Relaxed structures from a DFT study of these cases:
- an O vacancy with added N near the interface of amorphous Al2O3 on amorphous In3GaZn2O8
- an O vacancy near the interface of amorphous Al2O3 on amorphous In3GaZn2O8

They can include metastable forms and reference structures, such as a clean host or a free molecule. Learned potentials proposed many of the starting structures, and made any amorphous part.

A periodic cell (Al52Ga10In30NO157Zn20, net moment 1 μB), relaxed in r2SCAN:
270
Lattice="11 0 0 0 11 0 0 0 26.1985" pbc="T T T"
O 7.537 9.48 0.244
O 0.326 10.074 0.196
In 8.206 3.523 0.416
O 5.507 7.164 0.585
In 2.549 3.721 0.666
Zn 3.596 0.332 0.773
Zn 6.947 0.255 0.797
O 9.245 5.178 0.956
Ga 5.713 5.279 1.028
O 5.97 3.186 1.142
In 3.438 7.456 1.094
O 1.295 7.738 1.138
In 9.397 9.109 1.085
O 3.846 5.207 1.419
In 0.109 6.008 1.422
O 9.151 2.231 1.699
Zn 0.03 2.353 1.657
O 3.27 9.667 1.729
O 3.296 2.011 1.931
Zn 1.331 9.738 1.959
O 1.03 3.93 2.26
O 5.863 0.124 2.405
O 9.479 7.474 2.388
O 0.859 0.75 2.606
O 8.885 10.515 2.578
O 6.559 5.632 2.699
Zn 8.494 5.71 2.679
In 5.337 2.121 2.801
O 3.94 7.256 3.143
Zn 4.139 5.189 3.423
Ga 2.353 1.484 3.493
Zn 8.875 2.727 3.529
Ga 10.312 0.031 3.625
O 0.608 6.478 3.59
In 4.298 9.43 3.559
O 0.284 9.405 3.651
O 7.171 1.956 3.949
O 9.476 4.506 3.981
Ga 10.254 7.713 4.095
O 6.197 8.913 4.136
In 7.281 10.698 4.123
O 4.731 3.526 4.228
O 3.584 0.334 4.296
In 0.678 4.4 4.311
Zn 2.339 7.097 4.303
In 6.479 6.885 4.51
O 10.087 1.552 4.601
O 2.667 5.257 4.811
O 1.809 2.546 4.905
O 8.599 7.136 4.988
O 2.987 8.686 5.231
Zn 1.233 9.475 5.405
O 8.979 10.204 5.472
In 6.336 2.852 5.644
O 6.922 4.971 5.599
O 10.918 8.069 5.889
O 6.401 0.429 6.002
In 9.008 5.011 6.03
Zn 4.354 0.394 6.088
In 3.205 3.832 6.152
O 5.192 6.9 6.165
O 0.147 4.823 6.306
In 9.191 1.075 6.458
Zn 1.228 1.577 6.548
O 4.54 2.275 6.612
O 8.169 2.968 6.749
In 8.96 8.427 6.782
O 1.316 10.651 6.892
Zn 0.447 6.555 7.075
In 3.941 8.183 7.114
Zn 5.947 5.485 7.215
O 10.667 1.923 7.565
O 9.444 6.446 7.64
O 4.364 10.192 7.688
O 2.169 2.823 7.787
O 4.239 4.672 7.914
O 1.831 7.777 7.916
O 7.263 8.7 7.907
In 6.497 10.711 8.026
Ga 1.041 9.518 8.28
O 8.398 0.582 8.366
In 4.053 2.508 8.698
In 7.811 2.793 8.838
O 10.263 9.227 8.814
O 6.87 4.903 8.866
O 6.002 1.712 8.961
In 0.429 3.035 9.1
Zn 8.712 5.591 9.193
O 4.57 7.704 9.151
O 9.491 3.852 9.725
In 4.778 5.422 9.807
In 6.602 8.031 9.822
Zn 2.178 7.561 9.866
O 1.95 9.652 9.934
In 4.116 9.987 9.986
In 9.338 0.107 10.131
O 3.475 0.998 10.069
O 6.221 10.062 10.129
Ga 10.105 8.103 10.323
O 10.954 1.351 10.438
O 8.497 7.162 10.399
O 1.817 3.803 10.468
O 4.631 3.436 10.616
O 0.437 6.928 10.644
Zn 1.679 0.589 10.668
O 7.98 1.69 10.892
Zn 5.983 1.856 10.948
O 3.086 6.329 10.975
O 6 6.36 11.316
O 9.825 9.551 11.508
Ga 3.109 3.005 11.62
In 9.294 2.944 11.836
In 1.303 5.378 11.842
Zn 7.856 6.301 12.084
N 4.151 9.503 12.259
O 2.238 1.534 12.365
O 10.875 3.985 12.502
In 4.338 6.548 12.624
O 5.235 8.527 12.64
O 8.05 4.521 12.677
O 5.263 1.728 12.757
O 3.172 4.465 12.839
Zn 5.033 10.923 13.093
O 10.052 1.463 13.34
O 8.339 7.817 13.307
Ga 9.809 9.027 13.278
Ga 0.89 1.467 13.589
In 2.45 9.298 13.578
O 0.507 8.363 13.698
O 0.874 5.657 14.055
O 3.151 7.325 14.097
Al 10.953 4.207 14.233
Ga 5.894 2.343 14.336
O 5.679 4.177 14.416
Al 7.64 4.315 14.366
In 6.807 8.552 14.453
O 1.366 10.92 14.466
O 7.698 2.522 14.578
Zn 3.68 4.338 14.616
O 6.21 10.527 14.606
O 0.986 2.888 14.778
O 9.376 10.001 14.793
Al 0.736 7.111 14.948
O 9.456 4.521 15.149
In 9.142 1.114 15.214
O 7.324 5.781 15.409
O 2.993 9.321 15.69
O 10.14 7.311 15.794
O 5.208 1.634 15.948
Al 3.521 7.587 15.926
O 5.516 7.649 15.879
O 3.953 5.761 16.044
Al 8.96 6.035 16.065
Al 1.775 10.508 16.188
Al 6.095 0.098 16.277
O 2.979 3.522 16.343
Al 5.723 5.804 16.349
O 1.796 6.886 16.323
Al 9.676 9.009 16.254
O 7.984 8.507 16.53
Al 1.189 2.62 16.569
O 10.363 2.074 16.706
O 7.774 0.427 16.755
Al 2.271 5.206 16.777
O 2.028 1.107 16.852
O 0.229 9.741 16.893
Al 4.501 2.874 17.047
O 0.601 4.329 17.031
O 5.702 4.171 17.263
O 5.433 9.844 17.327
Al 9.753 3.613 17.387
Al 6.486 8.273 17.442
O 8.874 5.201 17.618
O 8.018 2.911 17.813
O 6.569 6.424 17.933
O 3.804 7.755 17.88
Al 7.229 4.473 18.136
O 2.553 10.245 18.212
Al 7.864 1.248 18.328
Al 4.053 9.41 18.345
O 4.138 2.01 18.493
O 2.486 5.302 18.514
Al 0.783 9.634 18.636
Al 2.474 1.094 18.725
O 1.386 2.583 18.746
Al 2.647 6.981 18.974
O 6.41 0.626 19.136
Al 1.044 4.381 19.146
O 10.175 3.516 19.187
O 1.267 8.024 19.16
O 6.764 8.579 19.198
O 9.279 0.904 19.342
O 10.098 9.125 19.254
O 0.752 0.233 19.524
Al 10.836 1.865 19.518
O 10.985 5.787 19.454
Al 7.146 6.855 19.674
O 7.448 4.766 19.878
Al 9.374 5.079 19.944
Al 10.605 7.475 19.912
Al 5.016 1.556 20
O 8.857 6.853 20.027
O 4.482 9.384 20.129
Al 6.324 10.016 20.277
Al 9.425 10.38 20.254
O 3.271 0.891 20.432
O 3.36 6.815 20.572
O 5.863 6.417 20.84
O 1.772 4.324 20.92
O 5.868 2.854 20.966
O 7.916 10.24 21.052
O 0.4 1.927 21.248
Al 6.082 4.663 21.316
Al 4.771 7.787 21.303
O 5.517 0.385 21.373
Al 0.919 0.215 21.455
O 2.011 9.825 21.524
Al 3.73 10.477 21.495
O 9.787 4.667 21.619
O 0.087 7.458 21.626
Al 2.883 5.515 21.655
O 10.364 10.442 21.723
O 6.126 8.802 21.938
Al 1.305 3.108 22.113
O 4.308 4.592 22.194
Al 6.472 1.691 22.313
Al 1.641 8.18 22.388
Al 0.047 5.782 22.526
O 3.576 8.324 22.58
Al 7.497 9.6 22.645
O 8.129 2.318 22.685
O 7.127 4.883 22.818
O 1.825 6.328 22.808
O 2.712 2.446 23.012
Al 8.773 4.139 22.979
O 0.566 4.066 23.346
O 3.929 10.934 23.291
O 0.983 0.451 23.409
Al 10.39 10.018 23.421
O 6.957 0.099 23.536
Al 4.097 3.425 23.517
O 8.918 8.92 23.456
O 5.538 2.407 23.678
O 9.733 5.902 23.753
O 0.691 8.837 23.85
Al 2.61 0.889 23.882
O 4.936 6.448 24.029
Al 6.483 5.779 24.227
Al 4.085 7.92 24.209
Al 8.541 1.568 24.265
Al 5.36 10.81 24.345
Al 9.174 7.4 24.415
O 9.795 0.343 24.554
O 9.297 3.37 24.599
O 7.48 7.132 24.834
O 5.333 9.105 24.808
Al 0.027 3.85 24.994
O 3.964 3.393 25.299
O 2.755 8.051 25.331
Al 0.493 0.609 25.363
O 2.312 0.634 25.557
O 7.421 1.792 25.634
Al 5.643 2.586 25.585
O 6.534 4.613 25.558
Al 0.962 8.419 25.616
O 5.145 0.771 25.819
O 10.206 7.79 25.775
Al 6.494 8.232 25.833
O 0.402 2.324 25.873
O 1.008 4.949 25.965

A periodic cell (Al52Ga10In30NO157Zn20, charge +1, net moment 2 μB), relaxed in r2SCAN:
270
Lattice="11 0 0 0 11 0 0 0 26.1985" pbc="T T T"
O 0.33 10.068 0.21
O 7.537 9.475 0.252
In 8.236 3.515 0.406
O 5.54 7.16 0.628
In 2.555 3.741 0.651
Zn 6.932 0.241 0.804
Zn 3.599 0.335 0.774
O 9.226 5.177 1.01
Ga 5.73 5.271 1.052
In 3.464 7.449 1.101
In 9.397 9.111 1.079
O 5.978 3.192 1.159
O 1.315 7.734 1.162
O 3.854 5.213 1.427
In 0.089 6.03 1.415
Zn 0.05 2.407 1.626
O 9.182 2.226 1.705
O 3.279 9.669 1.735
O 3.303 2.031 1.917
Zn 1.343 9.717 1.955
O 1.046 3.958 2.274
O 5.859 0.104 2.434
O 9.455 7.489 2.403
O 0.872 0.779 2.566
O 8.865 10.515 2.578
Zn 8.465 5.727 2.715
In 5.337 2.116 2.798
O 6.531 5.628 2.762
O 3.95 7.258 3.163
Zn 4.134 5.185 3.424
Ga 10.335 0.086 3.517
Ga 2.348 1.53 3.467
Zn 8.88 2.73 3.523
O 0.582 6.499 3.609
O 0.256 9.433 3.635
In 4.302 9.453 3.555
O 7.173 1.97 3.935
O 9.452 4.503 4.011
Ga 10.215 7.73 4.106
In 7.281 10.694 4.134
O 4.716 3.521 4.222
O 6.161 8.923 4.235
O 3.564 0.366 4.271
In 0.661 4.423 4.313
Zn 2.323 7.114 4.276
O 10.065 1.515 4.6
In 6.428 6.882 4.568
O 2.663 5.284 4.834
O 1.791 2.565 4.889
O 8.56 7.122 5.002
O 2.957 8.711 5.206
Zn 1.196 9.491 5.371
In 6.337 2.874 5.625
O 8.876 10.169 5.555
O 6.874 4.988 5.69
O 10.874 8.087 5.893
Zn 4.331 0.497 6.032
O 6.368 0.494 5.972
In 8.979 4.994 6.052
In 3.173 3.861 6.17
O 0.125 4.82 6.311
O 5.15 6.888 6.25
In 9.178 1.052 6.456
Zn 1.203 1.571 6.513
O 4.544 2.36 6.628
O 8.153 2.952 6.758
In 8.912 8.402 6.809
O 1.252 10.642 6.872
Zn 0.415 6.551 7.047
In 3.896 8.235 7.083
Zn 5.87 5.457 7.311
O 10.649 1.929 7.533
O 9.393 6.426 7.65
O 4.328 10.275 7.585
O 2.144 2.825 7.733
O 1.807 7.747 7.861
O 7.182 8.711 7.912
In 6.467 10.743 7.963
O 4.201 4.692 8.101
Ga 0.971 9.463 8.221
O 8.377 0.548 8.364
In 4.007 2.537 8.71
In 7.79 2.752 8.85
O 10.213 9.167 8.796
O 5.957 1.693 8.923
O 6.849 4.836 8.939
In 0.404 3.002 9.091
Zn 8.691 5.575 9.231
O 4.4 7.987 9.205
O 9.462 3.823 9.699
Zn 2.312 7.464 9.778
In 6.579 8.118 9.816
In 4.011 10.084 9.788
O 1.87 9.63 9.851
O 3.303 1.043 10.016
In 9.304 0.055 10.134
In 4.896 5.173 10.057
O 6.126 10.16 10.125
Ga 10.183 8.046 10.328
O 10.883 1.331 10.397
O 1.86 3.721 10.39
O 8.527 7.19 10.383
O 0.555 6.894 10.606
Zn 1.532 0.43 10.664
O 4.659 3.225 10.752
Zn 5.967 1.587 10.918
O 7.961 1.633 10.869
O 3.227 6.276 11.031
O 6.045 6.531 11.192
O 9.874 9.515 11.5
Ga 3.013 2.763 11.589
In 9.247 2.915 11.836
In 1.419 5.297 11.827
Zn 7.923 6.343 12.096
N 3.771 9.678 12.085
O 2.115 1.298 12.339
In 4.46 7.372 12.314
O 10.851 3.981 12.408
O 7.954 4.505 12.562
O 5.305 1.246 12.717
O 6.05 8.648 12.794
O 2.905 4.108 12.853
Zn 5.39 10.399 12.999
O 10 1.39 13.3
Ga 9.88 9.003 13.283
O 8.599 7.643 13.412
Ga 0.819 1.454 13.601
O 0.573 8.397 13.725
In 2.382 9.499 13.685
O 0.874 5.684 13.983
O 3.35 7.536 13.99
Al 10.94 4.232 14.133
Ga 5.883 2.107 14.232
O 5.671 3.941 14.218
Al 7.537 4.24 14.26
Zn 3.81 4.465 14.412
O 7.69 2.437 14.476
In 7.126 8.514 14.633
O 1.253 10.979 14.619
O 0.916 2.9 14.731
O 6.358 10.495 14.688
O 9.358 9.923 14.822
Al 0.707 7.098 14.929
O 9.411 4.526 14.972
In 9.126 1.087 15.217
O 7.26 5.742 15.327
O 3.028 9.401 15.719
O 10.153 7.269 15.823
O 5.216 1.597 15.932
O 4.02 5.799 15.9
Al 8.949 5.961 15.948
Al 3.604 7.656 15.875
O 5.588 7.707 15.942
O 1.88 6.904 16.2
Al 6.121 0.098 16.325
O 2.99 3.554 16.273
Al 9.738 8.975 16.32
Al 1.794 10.549 16.307
Al 5.747 5.872 16.382
Al 1.194 2.661 16.494
O 8.046 8.496 16.644
O 10.363 2.081 16.684
Al 2.329 5.215 16.698
O 7.809 0.414 16.799
O 2.039 1.176 16.893
Al 4.508 2.892 16.972
O 0.616 4.334 17.026
O 0.251 9.735 16.952
O 5.716 4.199 17.202
Al 9.749 3.58 17.426
O 5.457 9.864 17.391
O 8.857 5.16 17.513
Al 6.499 8.293 17.507
O 8.009 2.893 17.843
O 3.814 7.777 17.862
O 6.59 6.429 17.959
Al 7.234 4.469 18.118
O 2.555 10.28 18.21
Al 7.889 1.24 18.364
O 2.514 5.33 18.448
Al 4.053 9.43 18.362
O 4.178 2.064 18.468
Al 2.509 1.165 18.733
Al 0.798 9.646 18.696
O 1.398 2.608 18.825
Al 2.678 6.986 18.964
Al 1.082 4.401 19.109
O 6.431 0.625 19.162
O 10.164 3.516 19.203
O 1.296 8.025 19.171
O 6.78 8.572 19.255
O 10.118 9.122 19.292
O 9.302 0.909 19.379
O 0.001 5.781 19.447
O 0.764 0.239 19.574
Al 10.858 1.879 19.566
Al 7.175 6.838 19.699
O 7.467 4.779 19.868
Al 10.628 7.466 19.924
Al 5.046 1.582 19.982
Al 9.399 5.069 19.976
O 8.887 6.841 20.041
O 4.488 9.396 20.145
Al 6.338 10.026 20.305
Al 9.442 10.381 20.284
O 3.319 0.916 20.409
O 3.394 6.812 20.558
O 1.802 4.348 20.913
O 5.892 6.426 20.875
O 5.888 2.87 20.971
O 7.931 10.245 21.08
O 0.404 1.933 21.298
Al 6.097 4.672 21.33
Al 4.787 7.8 21.307
O 5.533 0.404 21.391
Al 0.918 0.219 21.493
Al 3.755 10.517 21.494
O 9.808 4.661 21.645
O 0.114 7.453 21.635
O 2.04 9.851 21.553
Al 2.909 5.53 21.661
O 10.374 10.432 21.758
O 6.126 8.823 21.97
Al 1.342 3.126 22.105
O 4.328 4.602 22.211
Al 6.477 1.71 22.311
Al 1.663 8.183 22.402
Al 0.077 5.78 22.544
O 3.587 8.298 22.593
O 8.14 2.307 22.695
Al 7.515 9.596 22.668
O 7.148 4.875 22.832
O 1.852 6.333 22.822
O 2.734 2.436 23.011
Al 8.784 4.111 22.988
O 0.611 4.074 23.349
O 3.947 10.934 23.304
O 0.989 0.443 23.445
Al 10.4 10.005 23.45
Al 4.111 3.425 23.523
O 8.931 8.907 23.484
O 6.991 0.1 23.574
O 5.555 2.411 23.692
O 9.775 5.894 23.784
Al 2.623 0.885 23.895
O 0.704 8.825 23.87
O 4.953 6.437 24.088
Al 6.503 5.767 24.244
Al 4.097 7.91 24.219
Al 8.515 1.515 24.266
Al 9.195 7.385 24.433
Al 5.376 10.804 24.358
O 9.799 0.328 24.581
O 9.312 3.362 24.608
O 5.341 9.099 24.826
O 7.503 7.117 24.856
Al 0.039 3.857 24.979
O 3.976 3.394 25.306
Al 0.503 0.61 25.368
O 2.772 8.046 25.352
O 2.322 0.625 25.57
Al 5.657 2.593 25.596
O 6.554 4.602 25.578
Al 0.981 8.411 25.629
O 7.429 1.788 25.657
O 5.16 0.768 25.836
O 10.226 7.769 25.806
Al 6.504 8.216 25.84
O 0.433 2.336 25.865
O 0.996 4.959 25.978

A periodic cell (Al52Ga10In30NO157Zn20, charge +3, net moment 2 μB), relaxed in r2SCAN:
270
Lattice="11 0 0 0 11 0 0 0 26.1985" pbc="T T T"
O 0.32 10.082 0.218
O 7.528 9.49 0.254
In 8.238 3.535 0.385
In 2.557 3.794 0.629
O 5.543 7.166 0.599
Zn 6.91 0.251 0.801
Zn 3.576 0.393 0.778
O 9.238 5.195 0.998
Ga 5.728 5.285 1.032
In 3.486 7.495 1.1
In 9.396 9.145 1.052
O 5.981 3.231 1.157
O 1.339 7.764 1.169
O 3.854 5.253 1.429
In 0.092 6.076 1.397
Zn 0.058 2.513 1.604
O 9.198 2.273 1.709
O 3.276 9.718 1.732
O 3.3 2.1 1.922
Zn 1.344 9.732 1.949
O 1.052 4.045 2.287
O 5.841 0.177 2.441
O 9.447 7.537 2.398
O 0.883 0.858 2.521
O 8.85 10.572 2.54
O 6.538 5.66 2.744
Zn 8.467 5.778 2.676
In 5.324 2.187 2.8
O 3.971 7.324 3.174
Ga 10.337 0.186 3.409
Zn 4.092 5.24 3.412
Ga 2.326 1.608 3.462
Zn 8.873 2.823 3.499
In 4.295 9.536 3.546
O 0.578 6.589 3.632
O 0.23 9.518 3.625
O 7.172 2.063 3.933
O 9.452 4.581 4.016
Ga 10.205 7.812 4.094
In 7.281 10.775 4.082
O 4.694 3.588 4.244
O 6.162 9.015 4.206
O 3.534 0.437 4.272
In 0.653 4.518 4.322
Zn 2.327 7.198 4.272
In 6.394 6.969 4.463
O 10.083 1.578 4.551
O 2.646 5.36 4.839
O 1.774 2.634 4.907
O 8.533 7.201 4.991
O 2.907 8.822 5.207
Zn 1.143 9.601 5.368
In 6.333 2.974 5.617
O 8.814 10.238 5.56
O 6.864 5.081 5.697
O 6.351 0.577 5.925
O 10.835 8.19 5.91
Zn 4.33 0.565 6.002
In 8.971 5.114 6.029
In 3.188 3.906 6.129
O 5.087 7.047 6.121
O 0.107 4.917 6.338
In 9.22 1.113 6.374
Zn 1.179 1.674 6.541
O 4.553 2.4 6.634
O 8.138 3.016 6.762
In 8.847 8.467 6.768
O 1.19 10.746 6.892
Zn 0.399 6.661 7.051
In 3.84 8.319 7.061
Zn 5.843 5.694 7.218
O 10.585 2.071 7.554
O 4.398 10.351 7.617
O 9.363 6.533 7.661
O 2.162 2.892 7.771
O 1.787 7.857 7.913
In 6.53 10.827 7.857
O 4.245 4.756 7.987
O 7.2 8.86 7.989
Ga 0.972 9.565 8.25
O 8.468 0.514 8.329
In 4.091 2.64 8.678
In 8.069 2.568 8.808
O 6.083 1.782 8.94
O 10.238 9.274 8.902
O 6.617 5.903 8.989
In 0.435 3.138 9.067
Zn 8.613 5.673 9.206
O 4.383 8.023 9.191
O 9.4 3.941 9.694
In 6.55 7.986 9.778
In 4.104 10.178 9.753
In 4.701 5.53 9.899
Zn 2.274 7.681 9.887
O 1.946 9.793 9.852
O 3.461 1.155 10.037
In 9.442 0.045 10.115
O 10.942 1.437 10.381
O 1.839 3.87 10.424
Ga 10.118 8.107 10.386
O 8.505 7.22 10.477
O 6.162 10.01 10.537
Zn 1.654 0.627 10.646
O 0.513 6.998 10.633
O 4.67 3.509 10.664
O 8.054 1.606 10.869
Zn 6.025 1.983 10.91
O 3.099 6.374 11.054
Ga 3.073 2.975 11.552
O 5.911 6.541 11.568
O 9.899 9.572 11.577
In 1.271 5.408 11.811
In 9.305 2.884 11.871
N 3.717 9.466 12.03
Zn 7.835 6.285 12.102
O 2.208 1.526 12.333
O 10.896 3.953 12.455
O 4.767 8.953 12.46
Zn 6.148 10.546 12.47
O 5.46 1.325 12.613
O 7.98 4.454 12.571
In 4.301 6.221 12.796
O 3.129 4.377 12.868
O 10.078 1.394 13.348
O 8.407 7.786 13.297
Ga 9.852 9.019 13.331
Ga 0.913 1.441 13.616
In 2.365 9.293 13.732
O 0.514 8.303 13.757
O 0.889 5.649 14.002
O 3.364 7.441 14.078
Ga 5.89 2.132 14.175
O 5.64 3.98 14.204
Al 10.985 4.176 14.194
Al 7.58 4.214 14.273
O 7.692 2.418 14.477
O 6.38 10.3 14.466
O 1.365 10.916 14.542
Zn 3.688 4.106 14.646
O 1.033 2.879 14.765
In 7.139 8.383 14.755
O 9.386 9.899 14.887
O 9.428 4.479 14.977
Al 0.677 7.03 14.996
In 9.142 1.063 15.228
O 7.283 5.709 15.336
O 3.028 9.304 15.731
O 5.212 1.502 15.829
O 10.103 7.219 15.831
Al 3.582 7.563 15.944
O 5.584 7.604 15.936
O 3.999 5.711 15.97
Al 8.961 5.874 16.004
Al 6.113 10.968 16.141
O 1.85 6.843 16.265
Al 1.824 10.483 16.297
O 3.028 3.46 16.36
Al 5.74 5.767 16.409
Al 9.741 8.937 16.384
Al 1.197 2.599 16.576
O 7.753 0.362 16.717
O 10.376 2.041 16.675
O 8.042 8.459 16.699
Al 2.312 5.162 16.77
O 2.048 1.1 16.878
O 0.285 9.674 16.939
Al 4.563 2.747 17.003
O 0.627 4.302 16.996
O 5.747 4.08 17.19
O 5.468 9.794 17.302
Al 9.738 3.498 17.469
O 8.849 5.069 17.542
Al 6.482 8.215 17.541
O 8.015 2.795 17.855
O 3.845 7.724 17.881
O 6.577 6.347 17.963
Al 7.236 4.365 18.155
O 2.581 10.211 18.2
Al 7.854 1.125 18.334
Al 4.094 9.392 18.363
O 4.194 1.929 18.47
O 2.522 5.277 18.502
Al 0.827 9.585 18.696
Al 2.5 1.075 18.752
O 1.396 2.561 18.759
Al 2.704 6.943 19.002
O 6.425 0.523 19.174
O 10.171 3.453 19.224
Al 1.097 4.349 19.175
O 1.308 7.964 19.173
O 9.307 0.815 19.317
O 6.765 8.504 19.265
O 10.13 9.066 19.261
O 10.998 5.721 19.45
O 0.795 0.201 19.537
Al 10.851 1.809 19.55
Al 7.174 6.77 19.714
O 7.475 4.712 19.884
Al 10.635 7.411 19.923
Al 5.042 1.489 20.012
Al 9.399 5.021 19.997
O 8.888 6.791 20.025
O 4.501 9.348 20.143
Al 6.339 9.958 20.339
Al 9.438 10.312 20.273
O 3.306 0.848 20.436
O 3.411 6.768 20.591
O 1.814 4.294 20.925
O 5.895 6.363 20.88
O 5.879 2.808 20.966
O 7.939 10.193 21.088
O 0.418 1.896 21.265
Al 6.082 4.611 21.347
Al 4.809 7.739 21.343
O 5.533 0.34 21.415
Al 0.932 0.184 21.479
O 2.016 9.795 21.527
Al 3.743 10.424 21.526
O 0.111 7.41 21.633
O 9.803 4.635 21.667
Al 2.914 5.485 21.685
O 10.383 10.403 21.732
O 6.151 8.771 21.975
Al 1.334 3.078 22.119
O 4.332 4.553 22.219
Al 6.476 1.66 22.317
Al 1.655 8.153 22.401
Al 0.083 5.756 22.564
O 3.596 8.333 22.578
O 8.137 2.268 22.687
Al 7.527 9.566 22.69
O 7.147 4.839 22.83
O 1.865 6.316 22.827
O 2.727 2.401 23.018
Al 8.762 4.045 22.973
O 0.621 4.055 23.345
O 3.934 10.907 23.322
O 0.978 0.413 23.425
Al 10.424 10.012 23.442
Al 4.107 3.379 23.525
O 8.957 8.904 23.498
O 7.001 0.085 23.585
O 5.551 2.367 23.695
O 9.825 5.883 23.829
Al 2.605 0.853 23.896
O 0.709 8.809 23.867
O 4.981 6.475 24.003
Al 6.514 5.775 24.219
Al 4.11 7.934 24.208
Al 8.495 1.485 24.271
Al 9.225 7.378 24.445
Al 5.372 10.819 24.368
O 9.801 0.327 24.585
O 9.298 3.354 24.598
O 7.521 7.118 24.845
O 5.355 9.111 24.82
Al 0.016 3.896 24.968
O 3.984 3.406 25.304
O 2.788 8.059 25.346
Al 0.481 0.635 25.388
O 2.296 0.638 25.573
Al 5.659 2.603 25.598
O 6.548 4.613 25.558
Al 0.996 8.421 25.627
O 7.424 1.793 25.668
O 5.151 0.782 25.849
O 10.246 7.767 25.827
Al 6.52 8.222 25.822
O 0.42 2.37 25.856
O 0.994 4.986 25.967
